Relaxed structures: InAs0.375P0.625/Cd0.6875Mg0.3125Se0.8125Te0.1875 on GaSb(110)

Each layer is strained to the substrate's lattice, and an alloy is one quasirandom cell.

Bulk Cd0.6875Mg0.3125Se0.8125Te0.1875, strained in its (110) plane (11 Cd, 5 Mg, 13 Se and 3 Te atoms), relaxed in r2SCAN+rVV10:
32
Lattice="8.6394 0 0 0 12.218 0 0 0 8.7333" pbc="T T T"
Mg 4.319 0.007 1.117
Se 2.148 4.63 1.13
Se 6.483 4.622 1.131
Cd 4.307 6.145 1.109
Se 6.389 10.658 1.145
Mg 0.002 6.014 1.227
Se 2.248 10.681 1.176
Cd 8.637 12.093 1.178
Mg 6.494 9.028 3.137
Se 0.005 1.544 3.243
Se 4.303 1.499 3.211
Se 0.04 7.655 3.202
Mg 2.183 9.136 3.248
Cd 6.448 3.035 3.264
Cd 2.179 3.059 3.259
Se 4.31 7.693 3.252
Se 2.199 4.602 5.42
Se 6.441 4.586 5.418
Cd 8.633 6.091 5.365
Cd 4.327 6.189 5.433
Se 2.207 10.619 5.368
Te 6.445 10.584 5.415
Cd 0.08 12.178 5.35
Cd 4.254 0.093 5.457
Cd 6.382 3.147 7.649
Te 0.01 1.522 7.653
Se 4.301 1.499 7.719
Cd 2.247 3.176 7.655
Se 4.345 7.649 7.656
Te 8.621 7.605 7.711
Cd 2.229 9.26 7.653
Mg 6.378 9.191 7.781

A superlattice of the two layers (12 As, 22 Cd, 32 In, 10 Mg, 20 P, 26 Se and 6 Te atoms), relaxed in r2SCAN:
128
Lattice="8.6394 0 0 0 12.218 0 0 0 34.0559" pbc="T T T"
As 2.187 4.685 1.041
P 6.455 4.691 1.047
P 2.187 10.731 1.032
P 6.456 10.691 1.04
In 4.336 12.146 1.105
In 8.627 12.062 1.143
In 8.6 6.078 1.228
In 4.361 6.153 1.2
As 4.339 1.589 3.136
As 8.62 1.579 3.127
In 2.162 3.09 3.116
In 6.477 3.146 3.076
In 2.165 9.188 3.079
P 4.338 7.769 3.173
P 8.624 7.758 3.164
In 6.477 9.248 3.153
As 2.155 4.67 5.233
As 6.485 4.676 5.234
In 4.319 6.22 5.24
As 2.155 10.75 5.225
In 4.369 0.022 5.27
In 8.589 0.039 5.273
In 0.001 6.237 5.252
P 6.485 10.746 5.252
P 4.334 1.575 7.321
P 8.625 1.581 7.323
In 2.161 3.021 7.304
In 6.479 3.067 7.342
P 4.332 7.737 7.312
P 8.627 7.739 7.331
In 2.161 9.165 7.337
In 6.479 9.203 7.308
In -0.001 12.194 9.334
In 4.32 12.198 9.347
As 2.162 4.682 9.362
P 6.478 4.68 9.354
In 4.368 6.187 9.363
In 8.592 6.183 9.38
P 2.16 10.74 9.363
P 6.479 10.743 9.364
As 8.622 1.576 11.43
In 6.477 3.142 11.403
P 4.334 7.737 11.421
P 8.624 7.734 11.443
In 2.16 9.179 11.409
In 6.479 9.224 11.443
As 4.336 1.568 11.459
In 2.161 3.091 11.457
As 6.478 4.685 13.544
In 4.318 6.231 13.512
P 6.479 10.748 13.533
As 2.159 10.756 13.543
In 4.368 0.039 13.62
In 8.59 0.029 13.568
As 2.159 4.684 13.557
In 8.638 6.243 13.55
In 2.177 2.941 15.538
In 6.494 9.108 15.494
P 8.63 1.568 15.606
In 6.462 2.964 15.55
P 4.327 7.72 15.583
In 2.139 9.074 15.559
P 4.329 1.526 15.708
P 8.624 7.677 15.666
Mg 0.002 6.083 17.627
Cd 4.315 6.131 17.558
Cd 0.005 12.213 17.592
Se 2.12 4.571 17.665
Se 6.518 4.572 17.697
Se 6.441 10.636 17.699
Mg 4.313 12.157 17.69
Se 2.194 10.629 17.757
Se 0.027 7.589 19.721
Mg 6.482 8.963 19.671
Se 4.3 1.447 19.782
Se 0.015 1.49 19.803
Cd 2.175 3.022 19.831
Cd 6.46 2.976 19.844
Se 4.296 7.622 19.78
Mg 2.161 9.066 19.825
Cd 8.632 6.045 21.895
Te 6.44 10.514 21.948
Se 2.211 10.558 21.924
Cd 0.077 12.106 21.894
Cd 4.258 0.036 22.021
Se 6.442 4.539 21.98
Se 2.204 4.567 21.978
Cd 4.336 6.152 21.979
Te 0.014 1.458 24.196
Cd 2.249 3.117 24.198
Cd 6.392 3.092 24.206
Se 4.343 7.595 24.214
Te 8.609 7.554 24.248
Cd 2.221 9.198 24.206
Se 4.307 1.444 24.275
Mg 6.365 9.133 24.32
Se 2.151 4.582 26.398
Se 6.497 4.574 26.414
Cd 4.316 6.093 26.401
Se 6.384 10.598 26.412
Mg 4.316 12.154 26.382
Mg 0.011 5.966 26.493
Se 2.247 10.62 26.458
Cd 8.636 12.033 26.455
Mg 6.479 8.978 28.404
Se 4.311 1.438 28.461
Se 0.009 1.476 28.526
Cd 2.184 2.993 28.512
Cd 6.456 2.975 28.538
Se 0.026 7.605 28.465
Se 4.303 7.64 28.549
Mg 2.171 9.073 28.52
Cd 8.636 6.007 30.608
Se 2.212 10.546 30.632
Cd 0.082 12.097 30.628
Cd 4.26 0.021 30.696
Se 2.205 4.535 30.67
Se 6.443 4.517 30.698
Cd 4.334 6.123 30.727
Te 6.445 10.505 30.695
Te 0.001 1.504 32.907
Se 4.324 1.475 32.94
Te 8.623 7.615 32.916
Cd 2.256 3.187 32.971
Cd 6.388 3.213 33.037
Se 4.332 7.591 32.983
Cd 2.245 9.304 32.999
Mg 6.348 9.17 33.1
